Relaxed structures: Fm-3m Pt(110) on I4/mmm La2BiO2(103)

10 cells of Pt(110) on 3 of La2BiO2(103), with [3-3-2] along [3-1-1]; the film is strained by +3.4% and +0.2% in the plane and −1.7% along its normal. The learned potential PET-MAD placed the film on the substrate, for up to three pairs of terminations. DFT then relaxed up to 6 Å on each side of the interface, with the rest of the substrate held and the rest of the film rigid, and the same atoms of each slab alone.

The interface (Bi12La24O24Pt90), relaxed in r2SCAN+rVV10:
150
Lattice="2.0289 9.325 0 -12.1734 0 0 0 0 38.4" pbc="T T F"
O -8.12 3.772 7.595
O -4.062 3.772 7.595
O -0.004 3.772 7.595
La -10.15 4.711 8.25
La -6.093 4.711 8.25
La -2.035 4.711 8.25
La -8.122 1.605 8.472
La -4.064 1.605 8.472
La -0.007 1.605 8.472
Bi -8.123 7.672 8.669
Bi -4.066 7.672 8.669
Bi -0.008 7.672 8.669
O -10.149 2.516 9.13
O -6.091 2.516 9.13
O -2.033 2.516 9.13
O -8.118 1.395 10.744
O -4.06 1.395 10.744
O -0.002 1.395 10.744
Bi -8.121 5.486 11.234
Bi -4.064 5.486 11.234
Bi -0.006 5.486 11.234
La -10.149 8.441 11.51
La -6.091 8.441 11.51
La -2.034 8.441 11.51
La -10.15 2.298 11.57
La -6.092 2.298 11.57
La -2.034 2.298 11.57
O -10.146 0.076 12.283
O -6.089 0.076 12.283
O -2.031 0.076 12.283
O -10.152 8.033 13.833
O -6.083 8.048 13.834
O -2.025 8.075 13.85
Bi -0.099 2.742 14.509
Bi -8.141 2.757 14.479
Bi -3.965 2.779 14.514
La -10.159 5.75 14.614
La -6.067 5.772 14.589
La -2.021 5.799 14.633
La -8.122 8.927 14.612
La -4.064 8.982 14.622
La 0.01 8.958 14.64
O -8.121 6.688 15.321
O -0.001 6.73 15.391
O -4.046 6.768 15.362
O -10.175 5.207 16.84
O -6.075 5.321 16.808
O -2.03 5.339 16.886
Bi -4.16 0.181 17.649
La -10.224 2.891 17.648
La -6.127 3.065 17.666
La -8.082 6.126 17.726
Bi -9.958 9.032 17.652
Bi -6.18 9.221 17.696
La -2.203 3.1 17.782
La 0.068 6.146 17.802
La -3.999 6.371 17.77
O -0.049 3.752 18.168
O -8.181 3.852 18.158
O -4.167 4.152 18.302
Pt -5.837 7.693 19.942
Pt -8.378 1.169 20.019
Pt -4.526 1.738 19.993
Pt -9.658 7.164 19.98
Pt -1.972 8.388 20.037
Pt -0.009 0.563 20.089
Pt -8.846 3.94 20.14
Pt -5.148 4.67 20.135
Pt -0.508 3.259 20.189
Pt -1.382 5.806 20.247
Pt 1.105 5.154 21.23
Pt -7.397 5.91 21.186
Pt -6.201 0.07 21.329
Pt -2.276 1.156 21.342
Pt -6.691 2.859 21.321
Pt -2.93 3.833 21.346
Pt -3.659 6.644 21.298
Pt 0.306 7.796 21.341
Pt -7.976 8.76 21.343
Pt -10.522 2.236 21.384
Pt -0.055 0.315 22.741
Pt -8.367 1.179 22.727
Pt -4.533 2.019 22.708
Pt -0.666 3.083 22.748
Pt -8.946 4.046 22.711
Pt -5.22 4.845 22.733
Pt -9.558 6.864 22.703
Pt -5.808 7.658 22.687
Pt -1.938 8.56 22.731
Pt -1.288 5.816 22.854
Pt -6.172 0.202 24.085
Pt -2.314 1.158 24.09
Pt -10.607 2.15 24.101
Pt -6.773 3.013 24.086
Pt -2.945 3.937 24.098
Pt 0.984 4.933 24.056
Pt -7.387 5.849 24.062
Pt -3.579 6.734 24.076
Pt 0.345 7.724 24.088
Pt -7.983 8.667 24.096
Pt -0.077 0.239 25.469
Pt -8.396 1.171 25.469
Pt -4.541 2.104 25.469
Pt -0.686 3.037 25.469
Pt -9.004 3.969 25.469
Pt -5.149 4.902 25.469
Pt -1.295 5.834 25.469
Pt -9.613 6.766 25.469
Pt -5.758 7.699 25.469
Pt -1.903 8.632 25.469
Pt -6.163 0.24 26.802
Pt -2.309 1.172 26.802
Pt -10.627 2.105 26.802
Pt -6.772 3.037 26.802
Pt -2.917 3.97 26.802
Pt 0.938 4.902 26.802
Pt -7.381 5.835 26.802
Pt -3.526 6.767 26.802
Pt 0.329 7.7 26.802
Pt -7.989 8.632 26.802
Pt -0.075 0.242 28.149
Pt -8.394 1.174 28.149
Pt -4.539 2.107 28.149
Pt -0.684 3.039 28.149
Pt -9.002 3.972 28.149
Pt -5.148 4.904 28.149
Pt -1.293 5.837 28.149
Pt -9.611 6.769 28.149
Pt -5.756 7.702 28.149
Pt -1.901 8.634 28.149
Pt -6.157 0.243 29.645
Pt -2.302 1.175 29.645
Pt -10.621 2.108 29.645
Pt -6.766 3.04 29.645
Pt -2.911 3.973 29.645
Pt 0.944 4.905 29.645
Pt -7.374 5.838 29.645
Pt -3.519 6.77 29.645
Pt 0.335 7.703 29.645
Pt -7.983 8.635 29.645
Pt -0.069 0.242 30.771
Pt -8.387 1.175 30.771
Pt -4.532 2.107 30.771
Pt -0.678 3.04 30.771
Pt -8.996 3.972 30.771
Pt -5.141 4.905 30.771
Pt -1.286 5.837 30.771
Pt -9.605 6.77 30.771
Pt -5.75 7.702 30.771
Pt -1.895 8.635 30.771

The strained slab of Fm-3m Pt(110) alone (Pt90), relaxed in r2SCAN+rVV10:
90
Lattice="2.0289 9.325 0 -12.1734 0 0 0 0 24" pbc="T T F"
Pt -0.055 0.269 6.707
Pt -8.371 1.198 6.707
Pt -4.52 2.132 6.707
Pt -0.662 3.065 6.707
Pt -8.981 3.998 6.706
Pt -5.129 4.93 6.707
Pt -1.27 5.86 6.707
Pt -9.591 6.798 6.706
Pt -5.735 7.726 6.707
Pt -1.88 8.659 6.707
Pt -6.142 0.258 7.805
Pt -2.29 1.194 7.803
Pt -10.605 2.125 7.804
Pt -6.753 3.057 7.805
Pt -2.898 3.99 7.804
Pt 0.96 4.923 7.804
Pt -7.362 5.856 7.804
Pt -3.505 6.785 7.804
Pt 0.349 7.721 7.805
Pt -7.969 8.653 7.804
Pt -0.064 0.236 9.334
Pt -8.381 1.167 9.334
Pt -4.528 2.1 9.334
Pt -0.672 3.032 9.334
Pt -8.99 3.965 9.334
Pt -5.136 4.897 9.334
Pt -1.28 5.829 9.334
Pt -9.6 6.763 9.334
Pt -5.744 7.694 9.334
Pt -1.889 8.627 9.334
Pt -6.152 0.23 10.624
Pt -2.298 1.163 10.624
Pt -10.616 2.095 10.624
Pt -6.761 3.028 10.624
Pt -2.906 3.96 10.624
Pt 0.949 4.893 10.624
Pt -7.37 5.825 10.624
Pt -3.514 6.757 10.624
Pt 0.34 7.69 10.624
Pt -7.978 8.623 10.624
Pt -0.067 0.231 12.015
Pt -8.386 1.164 12.015
Pt -4.531 2.096 12.015
Pt -0.676 3.029 12.015
Pt -8.994 3.962 12.015
Pt -5.139 4.894 12.015
Pt -1.284 5.827 12.015
Pt -9.603 6.759 12.015
Pt -5.748 7.692 12.015
Pt -1.893 8.624 12.015
Pt -6.153 0.232 13.349
Pt -2.298 1.165 13.349
Pt -10.617 2.097 13.349
Pt -6.762 3.03 13.349
Pt -2.907 3.962 13.349
Pt 0.948 4.895 13.349
Pt -7.371 5.827 13.349
Pt -3.516 6.76 13.349
Pt 0.339 7.692 13.349
Pt -7.979 8.625 13.349
Pt -0.065 0.234 14.695
Pt -8.384 1.167 14.695
Pt -4.529 2.099 14.695
Pt -0.674 3.032 14.695
Pt -8.992 3.964 14.695
Pt -5.137 4.897 14.695
Pt -1.282 5.829 14.695
Pt -9.601 6.762 14.695
Pt -5.746 7.694 14.695
Pt -1.891 8.627 14.695
Pt -6.147 0.235 16.192
Pt -2.292 1.168 16.192
Pt -10.61 2.1 16.192
Pt -6.755 3.033 16.192
Pt -2.901 3.965 16.192
Pt 0.954 4.898 16.192
Pt -7.364 5.83 16.192
Pt -3.509 6.763 16.192
Pt 0.346 7.695 16.192
Pt -7.973 8.628 16.192
Pt -0.059 0.234 17.318
Pt -8.377 1.167 17.318
Pt -4.522 2.099 17.318
Pt -0.667 3.032 17.318
Pt -8.986 3.965 17.318
Pt -5.131 4.897 17.318
Pt -1.276 5.83 17.318
Pt -9.595 6.762 17.318
Pt -5.74 7.695 17.318
Pt -1.885 8.627 17.318
